Relaxed structures from a DFT study of these cases:
- an O vacancy with added 2 H near the interface of amorphous Al2O3 on β-Ga2O3(-201)
- an O vacancy near the interface of amorphous Al2O3 on β-Ga2O3(-201)

They can include metastable forms and reference structures, such as a clean host or a free molecule. Learned potentials proposed many of the starting structures, and made any amorphous part.

A periodic cell (Al48Ga60H2O161, charge +4), relaxed in r2SCAN:
271
Lattice="10.5862 0 0 0.3246 10.5813 0 0 0 25.3893" pbc="T T T"
Al 0.453 9.918 0.037
Ga 5.966 8.668 0.139
Ga 3.676 6.644 0.214
Ga 7.824 0.128 0.43
Ga 9.88 2.241 0.357
Ga 1.686 4.221 0.443
O 3.373 4.845 0.822
O 5.44 6.934 0.799
O 0.982 2.663 1.103
O 0.391 5.5 1.087
O 7.596 9.064 1.056
O 4.759 9.939 1.106
O 9.584 0.456 1.192
O 3.88 1.898 1.236
O 6.21 4.002 1.151
O 8.384 6.121 1.17
O 6.652 1.418 1.266
O 2.611 7.674 1.289
O 10.48 8.476 1.32
O 1.844 10.417 1.32
O 8.829 3.366 1.431
Ga 6.464 5.869 2.005
Ga 4.345 3.746 2.066
Ga 2.081 1.587 2.227
Ga 1.036 7.167 2.227
Ga 8.691 8.009 2.19
Ga 3.212 9.264 2.151
Ga 5.074 0.777 2.4
Ga 7.275 2.883 2.466
Ga 9.389 4.93 2.471
Ga 10.842 10.1 2.632
O 4.95 5.287 3.127
O 2.778 3.19 3.173
O 7.129 7.34 3.171
O 3.325 0.374 3.297
O 5.513 2.509 3.324
O 9.896 6.695 3.271
O 7.673 4.62 3.357
O 2.061 6.032 3.442
O 4.281 8.196 3.434
O 1.495 8.816 3.404
O 0.631 1.06 3.508
O 9.266 9.428 3.481
O 6.445 10.261 3.535
O 8.309 1.771 3.636
O 10.508 3.934 3.61
Ga 3.788 6.487 3.9
Ga 1.663 4.344 4.036
Ga 5.993 8.528 3.987
Ga 7.796 0.091 4.141
Ga 10.007 2.255 4.132
Ga 3.215 0.514 5.133
Ga 9.769 6.859 5.121
Ga 5.394 2.634 5.155
Ga 7.568 4.76 5.18
Ga 1.404 8.94 5.222
O 4.894 0.972 5.771
O 7.061 3.098 5.802
O 9.248 5.207 5.799
O 3.678 6.609 5.838
O 0.841 7.29 5.789
O 3.066 9.45 5.793
O 4.251 3.82 5.944
O 1.495 4.48 5.921
O 6.436 5.966 5.933
O 5.888 8.725 5.899
O 7.703 0.257 6.009
O 2.073 1.703 5.954
O 9.861 2.385 6.012
O 8.639 8.039 5.971
O 10.822 10.147 5.991
Ga 0.535 1.115 6.943
Ga 2.681 3.249 6.913
Ga 4.86 5.398 6.863
Ga 1.928 6.214 6.905
Ga 7.072 7.492 6.921
Ga 4.133 8.348 6.897
Ga 8.119 2.002 6.969
Ga 10.306 4.12 6.968
Ga 9.264 9.57 6.954
Ga 6.279 10.47 6.965
O 3.123 5.015 7.941
O 5.316 7.141 7.939
O 9.357 0.748 8.005
O 0.915 2.888 7.978
O 0.386 5.617 8.032
O 2.593 7.735 7.978
O 7.503 9.246 8.017
O 4.767 9.869 8.028
O 6.574 1.448 8.06
O 8.708 3.5 8.133
O 3.675 2.207 8.216
O 5.872 4.392 8.206
O 8.097 6.458 8.243
O 1.554 0.07 8.252
O 10.284 8.55 8.273
Ga 5.367 2.697 8.612
Ga 3.271 0.492 8.734
Ga 7.567 4.804 8.746
Ga 9.822 6.841 8.739
Ga 1.44 8.929 8.713
H 8.066 2.543 9.658
Ga 9.451 0.723 9.817
Ga 0.823 3.066 9.803
Ga 2.976 5.208 9.765
Ga 5.206 7.318 9.763
Ga 7.448 9.343 9.855
O 0.428 1.373 10.44
O 2.499 3.538 10.399
O 4.647 5.677 10.392
O 6.89 7.69 10.431
O 8.178 2.068 10.516
O 5.311 2.853 10.549
O 9.092 9.804 10.54
O 3.257 0.658 10.629
O 1.857 6.382 10.635
O 9.702 6.96 10.635
O 1.342 9.088 10.601
O 10.26 4.194 10.695
O 7.479 4.811 10.675
O 4.132 8.476 10.693
O 6.396 10.564 10.794
Ga 1.514 0.256 11.546
Ga 6.393 1.67 11.48
Ga 3.535 2.454 11.57
Ga 5.666 4.628 11.563
Ga 0.323 5.787 11.637
Ga 7.934 6.583 11.598
Ga 2.523 7.888 11.621
Ga 10.182 8.686 11.657
Ga 4.797 9.952 11.723
Ga 8.788 3.65 11.785
O 4.206 3.958 12.624
O 8.625 8.092 12.633
O 10.85 10.232 12.57
O 4.833 1.175 12.702
O 2.086 1.829 12.658
O 7.09 3.043 12.724
O 9.133 5.37 12.739
O 6.349 6.027 12.693
O 2.968 9.617 12.66
O 1.357 4.757 12.844
O 0.709 7.543 12.813
O 9.841 2.457 12.885
O 3.451 6.861 12.949
O 5.87 8.859 12.987
Ga 0.926 3.094 13.341
Ga 3.036 5.152 13.449
Ga 5.133 7.247 13.431
Ga 10.09 0.849 13.787
Ga 7.492 8.52 13.91
H 6.718 1.226 14.013
Al 2.711 9.751 14.406
Al 4.494 1.202 14.462
Al 6.951 3.435 14.505
Al 9.14 5.569 14.53
Al 0.521 7.692 14.648
O 6.325 1.638 14.799
O 1.162 0.398 14.934
O 4.343 10.176 14.937
O 8.567 3.965 15.021
O 10.731 6.022 15.123
O 7.888 6.801 15.069
O 8.983 0.899 15.205
O 0.694 2.967 15.183
O 5.678 4.485 15.164
O 2.087 8.332 15.22
O 3.497 2.35 15.342
O 2.888 5.083 15.254
O 5.314 7.386 15.314
O 7.246 9.527 15.38
O 9.892 8.784 15.491
Al 6.395 6.061 15.87
Al 1.785 1.784 16.012
Al 4.021 3.929 16.122
Al 7.245 0.676 16.248
Al 9.604 2.865 16.233
Al 5.478 9.072 16.226
Al 10.32 10.366 16.388
Al 1.338 5.208 16.465
Al 8.416 8.418 16.693
O 7.825 2.369 16.867
O 5.556 0.235 16.992
O 10.616 1.443 17.101
Al 2.281 8.375 17.059
O 10.454 4.219 17.195
O 6.975 5.294 17.313
O 1.437 6.827 17.338
O 3.91 9.105 17.277
O 2.618 4.19 17.415
O 6.701 8.156 17.415
O 8.667 10.254 17.37
O 2.537 1.084 17.505
O 1.007 9.59 17.451
O 5.072 3.575 17.645
O 9.261 7.192 17.735
Al 4.031 0.201 17.933
Al 6.929 3.419 18.074
Al 1.021 0.554 18.347
Al 8.19 5.921 18.407
Al 3.774 4.136 18.739
Al 0.315 7.369 18.771
Al 10.197 4.076 18.946
O 8.43 4.204 18.941
Al 7.731 0.507 19.033
O 6.602 1.901 19.121
Al 6.562 8.232 19.216
O 10.654 5.715 19.579
O 2.066 7.899 19.572
O 4.35 0.447 19.659
O 4.136 5.576 19.656
O 4.859 8.342 19.729
O 0.482 2.821 19.811
O 7.443 6.761 19.754
O 7.511 9.584 19.793
O 9.166 0.68 19.917
O 10.273 8.573 19.929
O 1.173 0.157 19.976
O 3.46 2.92 19.969
Al 3.556 7.175 20.156
Al 5.186 2.074 20.286
Al 1.93 3.046 20.832
Al 4.385 9.725 20.823
O 5.794 3.712 20.927
Al 1.213 9.089 20.876
Al 10.536 1.243 20.971
Al 9.059 9.54 20.96
Al 5 5.285 21.347
Al 0.296 5.786 21.347
Al 7.958 6.455 21.448
O 1.641 4.63 21.668
O 9.215 5.196 21.842
O 4.052 6.835 21.82
O 2.891 9.392 21.77
O 10.596 10.199 21.944
O 5.4 1.453 21.956
O 1.557 1.8 21.963
O 0.897 7.305 21.989
O 8.637 7.99 21.961
O 6.37 6.218 22.096
O 5.528 9.299 22.088
O 9.494 2.182 22.247
O 8.138 10.534 22.322
O 4.261 4.359 22.736
Al 6.151 0.046 22.762
Al 5.594 3.111 22.764
Al 8.879 3.698 22.922
Al 5.457 7.625 22.854
Al 2.633 4.732 23.179
Al 9.238 0.633 23.256
O 7.176 3.677 23.479
Al 3.085 9.385 23.575
Al 1.728 1.696 23.697
Al 0.971 7.348 23.737
Al 8.612 8.252 23.723
O 6.899 7.94 24.006
O 3.045 0.506 24.098
O 2.047 3.383 24.157
O 2.177 6.106 24.215
O 9.861 7.008 24.244
O 4.247 8.134 24.199
O 1.507 8.93 24.267
O 0.225 1.005 24.37
O 5.258 2.392 24.4
O 9.746 4.116 24.422
O 9.394 9.705 24.419
O 6.193 10.478 24.511
O 8.253 1.655 24.68
Al 4.476 0.95 25.142
Al 6.804 2.857 25.14
Al 9.577 5.63 25.306

A periodic cell (Al48Ga60H2O161, charge +4), relaxed in r2SCAN:
271
Lattice="10.5862 0 0 0.3246 10.5813 0 0 0 25.3893" pbc="T T T"
Al 0.457 9.921 0.033
Ga 5.971 8.669 0.138
Ga 3.682 6.644 0.211
Ga 7.827 0.129 0.422
Ga 9.884 2.24 0.355
Ga 1.691 4.219 0.443
O 3.376 4.846 0.826
O 5.446 6.935 0.8
O 0.986 2.66 1.103
O 6.214 4.005 1.149
O 0.399 5.5 1.087
O 7.602 9.066 1.056
O 4.763 9.937 1.102
O 9.588 0.455 1.191
O 3.884 1.897 1.232
O 8.393 6.126 1.171
O 6.656 1.419 1.264
O 2.618 7.671 1.292
O 10.486 8.477 1.322
O 1.849 10.412 1.32
O 8.831 3.374 1.419
Ga 6.471 5.87 2.006
Ga 4.351 3.744 2.064
Ga 3.221 9.261 2.147
Ga 2.085 1.581 2.223
Ga 1.043 7.163 2.226
Ga 8.697 8.006 2.184
Ga 5.074 0.779 2.393
Ga 7.279 2.891 2.459
Ga 9.397 4.928 2.47
Ga 10.848 10.091 2.63
O 4.957 5.284 3.126
O 2.786 3.183 3.169
O 7.139 7.339 3.172
O 3.327 0.368 3.291
O 5.52 2.507 3.323
O 9.909 6.696 3.269
O 7.681 4.622 3.356
O 4.286 8.19 3.437
O 1.496 8.809 3.411
O 0.64 1.047 3.509
O 2.065 6.033 3.456
O 9.27 9.427 3.488
O 6.439 10.255 3.522
O 8.32 1.777 3.614
O 10.52 3.926 3.6
Ga 3.798 6.48 3.904
Ga 1.674 4.336 4.031
Ga 5.999 8.522 3.987
Ga 7.789 0.105 4.099
Ga 10.019 2.247 4.125
Ga 3.218 0.508 5.128
Ga 9.793 6.854 5.115
Ga 5.406 2.631 5.157
Ga 7.585 4.754 5.184
Ga 1.424 8.929 5.227
O 4.899 0.965 5.755
O 7.078 3.088 5.793
O 9.275 5.204 5.772
O 3.695 6.597 5.845
O 0.844 7.298 5.833
O 3.084 9.438 5.795
O 4.263 3.817 5.944
O 1.516 4.47 5.916
O 6.451 5.958 5.941
O 5.905 8.709 5.899
O 7.69 0.268 5.971
O 2.083 1.688 5.961
O 9.882 2.358 5.996
O 8.671 8.021 6
O 10.842 10.117 6.035
Ga 2.702 3.233 6.92
Ga 10.322 4.102 6.94
Ga 4.886 5.377 6.887
Ga 1.966 6.19 6.892
Ga 7.089 7.468 6.942
Ga 4.161 8.333 6.892
Ga 9.216 9.622 6.867
Ga 0.54 1.115 6.966
Ga 8.132 2.019 6.996
Ga 6.275 10.471 6.95
O 9.337 0.74 8.011
O 6.582 1.423 8.046
O 0.941 2.876 7.968
O 3.146 5.006 7.957
O 0.427 5.6 8.019
O 5.324 7.122 7.955
O 2.607 7.718 7.972
O 7.518 9.226 7.993
O 4.78 9.857 8.025
O 8.781 3.525 8.062
O 3.707 2.198 8.212
O 5.908 4.358 8.21
O 1.58 0.058 8.253
O 8.114 6.408 8.251
O 10.274 8.546 8.383
Ga 3.297 0.496 8.736
Ga 5.399 2.675 8.652
Ga 7.606 4.726 8.779
Ga 9.83 6.715 8.774
Ga 1.541 8.927 8.752
H 9.815 9.035 9.177
Ga 0.807 3.057 9.796
Ga 2.984 5.184 9.793
Ga 5.194 7.262 9.792
Ga 7.387 9.326 9.837
Ga 9.272 0.899 9.851
O 9.167 9.706 10.299
O 0.367 1.37 10.4
O 2.483 3.517 10.399
O 4.659 5.624 10.432
O 6.884 7.663 10.415
O 3.231 0.643 10.627
O 5.279 2.821 10.566
O 1.844 6.366 10.645
O 9.706 6.958 10.636
O 1.331 9.076 10.606
O 10.238 4.19 10.677
O 7.485 4.815 10.678
O 4.108 8.446 10.69
O 8.117 1.981 10.783
O 6.356 10.524 10.77
Ga 1.467 0.274 11.518
Ga 6.411 1.643 11.461
Ga 3.53 2.444 11.574
Ga 5.697 4.569 11.64
Ga 0.296 5.759 11.65
Ga 7.919 6.567 11.604
Ga 2.503 7.874 11.644
Ga 8.737 3.58 11.729
Ga 10.165 8.689 11.682
Ga 4.767 9.939 11.721
O 10.77 10.274 12.516
O 2.055 1.823 12.643
O 4.172 3.941 12.65
O 8.576 8.15 12.581
O 4.842 1.159 12.699
O 6.968 3.204 12.745
O 9.131 5.389 12.73
O 6.341 6.047 12.707
O 2.928 9.621 12.654
O 0.691 7.565 12.829
O 9.821 2.503 12.938
O 1.344 4.76 12.852
O 3.431 6.86 12.969
O 5.839 8.86 12.988
Ga 0.918 3.1 13.356
Ga 5.114 7.247 13.442
Ga 3.022 5.148 13.461
Ga 10.054 0.869 13.773
Ga 7.468 8.528 13.902
H 6.718 1.299 14.006
Al 2.698 9.768 14.401
Al 4.498 1.221 14.459
Al 6.914 3.508 14.514
Al 9.13 5.578 14.521
Al 0.522 7.695 14.667
O 6.324 1.685 14.805
O 1.133 0.406 14.922
O 4.327 10.199 14.935
O 8.542 3.991 15.046
O 10.719 6.027 15.129
O 7.881 6.827 15.063
O 8.967 0.903 15.206
O 0.7 2.993 15.202
O 5.644 4.541 15.194
O 2.086 8.347 15.224
O 3.493 2.364 15.341
O 2.867 5.094 15.266
O 5.3 7.415 15.32
O 7.236 9.546 15.368
O 9.889 8.793 15.487
Al 6.386 6.108 15.902
Al 1.778 1.791 16.009
Al 4.012 3.948 16.131
Al 7.25 0.693 16.237
Al 9.595 2.885 16.241
Al 5.472 9.095 16.218
Al 10.322 10.377 16.378
Al 1.331 5.211 16.468
Al 8.417 8.428 16.684
O 7.837 2.371 16.892
O 5.555 0.25 16.987
O 10.613 1.45 17.099
Al 2.283 8.385 17.061
O 10.447 4.231 17.206
O 6.978 5.306 17.323
O 1.433 6.838 17.335
O 3.91 9.12 17.28
O 2.617 4.204 17.428
O 6.699 8.156 17.403
O 1.004 9.598 17.448
O 8.665 10.257 17.364
O 2.533 1.093 17.502
O 5.073 3.578 17.653
O 9.261 7.204 17.733
Al 4.03 0.217 17.93
Al 6.93 3.426 18.085
Al 1.017 0.56 18.344
Al 8.198 5.928 18.41
Al 3.777 4.142 18.746
Al 0.315 7.378 18.767
Al 7.734 0.515 19.022
Al 10.195 4.083 18.955
O 8.429 4.214 18.955
O 6.602 1.906 19.129
Al 6.565 8.239 19.208
O 10.653 5.726 19.581
O 2.07 7.907 19.571
O 4.349 0.455 19.658
O 4.141 5.583 19.661
O 4.864 8.348 19.728
O 0.481 2.828 19.816
O 7.447 6.771 19.754
O 7.513 9.592 19.786
O 9.167 0.685 19.914
O 10.277 8.58 19.928
O 1.175 0.165 19.974
O 3.462 2.926 19.976
Al 3.56 7.182 20.157
Al 5.187 2.079 20.288
Al 1.93 3.052 20.834
Al 4.389 9.731 20.819
O 5.796 3.719 20.931
Al 1.217 9.097 20.873
Al 10.537 1.249 20.968
Al 9.061 9.548 20.954
Al 5.003 5.292 21.349
Al 0.299 5.794 21.347
Al 7.961 6.462 21.445
O 1.642 4.636 21.67
O 9.219 5.203 21.843
O 4.056 6.843 21.821
O 2.894 9.399 21.768
O 10.599 10.205 21.942
O 5.401 1.459 21.958
O 1.559 1.805 21.963
O 0.902 7.311 21.99
O 8.641 7.996 21.958
O 6.374 6.224 22.095
O 5.529 9.305 22.089
O 9.496 2.187 22.245
O 8.142 10.539 22.32
O 4.266 4.367 22.741
Al 6.155 0.052 22.759
Al 5.598 3.119 22.763
Al 8.885 3.704 22.919
Al 5.462 7.631 22.852
Al 2.636 4.736 23.179
Al 9.243 0.637 23.251
O 7.182 3.682 23.479
Al 3.09 9.388 23.572
Al 1.733 1.699 23.695
Al 0.977 7.352 23.736
Al 8.617 8.256 23.719
O 6.905 7.944 24.005
O 3.05 0.509 24.096
O 2.053 3.385 24.157
O 2.183 6.11 24.217
O 9.867 7.012 24.245
O 4.253 8.137 24.2
O 1.513 8.933 24.267
O 0.231 1.007 24.37
O 5.263 2.397 24.399
O 9.755 4.121 24.418
O 9.399 9.708 24.418
O 6.201 10.482 24.51
O 8.259 1.657 24.678
Al 4.483 0.953 25.137
Al 6.812 2.86 25.136
Al 9.584 5.632 25.304

A periodic cell (Al48Ga60H2O161, charge +4), relaxed in r2SCAN:
271
Lattice="10.5862 0 0 0.3246 10.5813 0 0 0 25.3893" pbc="T T T"
Al 0.43 9.936 0.046
Ga 3.655 6.655 0.222
Ga 5.945 8.687 0.154
Ga 7.808 0.144 0.434
Ga 9.864 2.256 0.361
Ga 1.662 4.236 0.437
O 3.351 4.856 0.822
O 5.421 6.948 0.802
O 0.965 2.677 1.105
O 0.373 5.516 1.091
O 7.58 9.08 1.061
O 4.736 9.949 1.108
O 9.567 0.472 1.2
O 3.86 1.911 1.234
O 6.191 4.018 1.151
O 8.366 6.139 1.175
O 6.634 1.432 1.266
O 2.592 7.684 1.296
O 10.461 8.49 1.327
O 1.825 10.425 1.323
O 8.808 3.387 1.422
Ga 6.449 5.882 2.007
Ga 4.327 3.757 2.065
Ga 2.063 1.595 2.224
Ga 1.019 7.174 2.23
Ga 8.675 8.018 2.189
Ga 3.196 9.272 2.155
Ga 5.051 0.793 2.395
Ga 7.255 2.905 2.463
Ga 9.376 4.94 2.472
Ga 10.828 10.104 2.638
O 4.935 5.296 3.123
O 2.765 3.195 3.168
O 7.116 7.35 3.171
O 3.306 0.379 3.29
O 5.498 2.518 3.321
O 9.888 6.706 3.271
O 7.66 4.634 3.355
O 4.265 8.2 3.435
O 1.478 8.82 3.412
O 0.621 1.061 3.509
O 2.046 6.043 3.455
O 9.248 9.438 3.488
O 6.419 10.265 3.518
O 8.3 1.788 3.611
O 10.5 3.938 3.599
Ga 3.778 6.49 3.906
Ga 1.655 4.347 4.032
Ga 5.977 8.533 3.985
Ga 7.767 0.116 4.095
Ga 9.998 2.26 4.121
Ga 3.207 0.511 5.125
Ga 9.779 6.855 5.118
Ga 5.389 2.639 5.156
Ga 7.57 4.76 5.183
Ga 1.411 8.932 5.23
O 4.888 0.971 5.748
O 7.064 3.094 5.784
O 9.258 5.207 5.775
O 3.681 6.604 5.843
O 0.832 7.3 5.825
O 3.072 9.443 5.79
O 4.241 3.832 5.919
O 1.499 4.476 5.916
O 6.437 5.964 5.935
O 5.889 8.716 5.894
O 7.676 0.272 5.965
O 2.073 1.691 5.957
O 9.867 2.365 5.992
O 8.656 8.026 5.991
O 10.823 10.124 6.023
Ga 2.693 3.241 6.909
Ga 10.31 4.105 6.946
Ga 4.872 5.378 6.877
Ga 1.949 6.197 6.896
Ga 7.073 7.478 6.932
Ga 4.145 8.338 6.892
Ga 9.201 9.624 6.859
Ga 6.264 10.478 6.946
Ga 0.525 1.119 6.951
Ga 8.115 2.025 6.984
O 3.138 5.006 7.947
O 5.317 7.124 7.947
O 9.323 0.744 7.999
O 6.579 1.426 8.037
O 0.934 2.872 7.96
O 0.407 5.611 8.008
O 2.587 7.728 7.958
O 7.503 9.23 7.986
O 4.763 9.867 8.01
O 8.762 3.524 8.058
O 1.554 0.06 8.24
O 3.71 2.208 8.192
O 5.893 4.351 8.191
O 8.094 6.426 8.248
O 10.263 8.548 8.375
Ga 3.271 0.512 8.693
Ga 5.401 2.667 8.674
Ga 7.586 4.741 8.751
Ga 9.812 6.721 8.773
Ga 1.529 8.931 8.76
H 9.795 9.034 9.17
Ga 9.258 0.886 9.83
Ga 0.829 3.029 9.79
Ga 3.017 5.148 9.789
Ga 5.208 7.241 9.783
Ga 7.367 9.346 9.83
O 9.154 9.694 10.288
O 0.348 1.356 10.406
O 2.504 3.485 10.392
O 4.687 5.605 10.424
O 6.873 7.693 10.448
O 3.192 0.642 10.587
O 5.302 2.812 10.568
O 10.247 4.197 10.597
O 7.5 4.831 10.646
O 1.874 6.338 10.62
O 9.706 6.965 10.64
O 4.067 8.435 10.6
O 1.312 9.073 10.615
O 6.317 10.564 10.701
O 8.143 1.889 10.896
Ga 1.438 0.27 11.549
Ga 6.388 1.634 11.55
Ga 4.691 9.976 11.547
Ga 3.546 2.436 11.606
Ga 8.719 3.637 11.644
Ga 5.727 4.553 11.648
Ga 0.335 5.712 11.607
Ga 2.53 7.844 11.63
Ga 7.935 6.619 11.651
Ga 10.17 8.663 11.661
O 10.709 10.281 12.536
O 2.049 1.79 12.624
O 4.192 3.944 12.636
O 8.568 8.211 12.627
O 2.903 9.611 12.634
O 4.812 1.183 12.682
O 6.976 3.239 12.704
O 9.196 5.377 12.687
O 6.383 6.062 12.668
O 1.384 4.704 12.831
O 0.773 7.505 12.752
O 9.819 2.622 12.868
O 5.698 8.974 12.894
O 3.529 6.86 12.955
Ga 9.506 0.954 13.402
Ga 0.958 3.037 13.392
Ga 3.062 5.151 13.444
Ga 5.243 7.263 13.437
H 5.428 9.491 13.695
Ga 8.416 8.323 14.415
Al 2.846 9.719 14.398
Al 4.725 1.215 14.499
Al 6.969 3.305 14.508
Al 9.273 5.37 14.478
Al 0.755 7.541 14.554
O 4.537 10.107 14.846
O 6.41 1.642 14.86
O 8.639 3.816 14.997
O 8.042 6.556 14.994
O 1.356 0.294 15.054
O 9.033 0.78 15.118
O 5.732 4.443 15.149
O 0.26 5.922 15.079
O 10.129 8.76 15.129
O 0.795 2.962 15.222
O 2.257 8.242 15.18
O 2.952 5.069 15.256
O 5.454 7.367 15.307
O 3.591 2.296 15.354
O 7.407 9.329 15.556
Al 6.499 5.973 15.771
Al 1.907 1.765 16.013
Al 10.707 10.358 15.978
Al 4.098 3.907 16.101
Al 7.274 0.751 16.214
Al 9.668 2.831 16.276
Al 5.538 9.017 16.274
Al 1.387 5.142 16.465
O 7.928 2.387 16.934
O 5.557 0.204 16.969
O 0.069 1.377 17.023
Al 2.329 8.309 17.018
O 10.472 4.209 17.215
O 3.921 9.089 17.247
O 7.009 5.332 17.294
O 1.442 6.793 17.33
Al 8.208 8.711 17.255
O 2.647 4.144 17.401
O 1.007 9.5 17.358
O 2.552 1.048 17.542
O 8.584 10.412 17.482
O 6.558 8.188 17.63
O 5.11 3.625 17.657
O 9.206 7.331 17.771
Al 4.054 0.18 17.936
Al 6.961 3.456 18.066
Al 0.993 0.465 18.282
Al 8.161 5.986 18.425
Al 3.789 4.158 18.733
Al 0.323 7.423 18.768
Al 10.173 4.119 18.96
O 8.414 4.272 18.971
Al 7.692 0.586 19.069
O 6.566 1.961 19.135
Al 6.447 8.241 19.404
O 10.615 5.771 19.575
O 2.013 7.909 19.591
O 4.349 0.457 19.67
O 4.097 5.599 19.683
O 0.438 2.868 19.841
O 7.404 6.778 19.802
O 4.745 8.371 19.805
O 7.491 9.598 19.803
O 1.112 0.163 19.94
O 10.238 8.615 19.929
O 9.1 0.714 19.998
O 3.451 2.946 19.968
Al 3.479 7.178 20.216
Al 5.159 2.108 20.296
Al 1.911 3.074 20.821
Al 1.165 9.119 20.894
Al 4.315 9.779 20.861
Al 10.514 1.277 20.966
O 5.771 3.738 20.959
Al 9.034 9.583 20.975
Al 0.269 5.813 21.344
Al 4.966 5.3 21.373
Al 7.936 6.466 21.486
O 1.623 4.662 21.66
O 2.834 9.425 21.797
O 1.55 1.813 21.946
O 9.198 5.215 21.858
O 3.997 6.834 21.869
O 5.372 1.471 21.963
O 0.865 7.33 21.997
O 8.611 8.012 21.972
O 10.58 10.222 21.961
O 6.331 6.252 22.11
O 5.491 9.319 22.096
O 9.487 2.204 22.268
O 8.111 10.548 22.348
Al 6.122 0.065 22.772
Al 5.575 3.131 22.775
O 4.235 4.371 22.761
Al 8.865 3.716 22.935
Al 5.417 7.647 22.879
Al 2.605 4.758 23.178
Al 9.222 0.655 23.264
O 7.161 3.699 23.489
Al 3.047 9.405 23.6
Al 1.704 1.716 23.685
Al 0.939 7.364 23.746
Al 8.584 8.28 23.732
O 6.87 7.963 24.015
O 3.02 0.528 24.101
O 2.015 3.402 24.149
O 2.142 6.121 24.225
O 4.214 8.157 24.216
O 9.829 7.029 24.252
O 1.475 8.942 24.284
O 0.21 1.021 24.375
O 5.244 2.407 24.406
O 9.734 4.137 24.43
O 9.374 9.726 24.431
O 6.166 10.494 24.518
O 8.238 1.672 24.686
Al 4.454 0.968 25.142
Al 6.79 2.872 25.145
Al 9.556 5.648 25.312
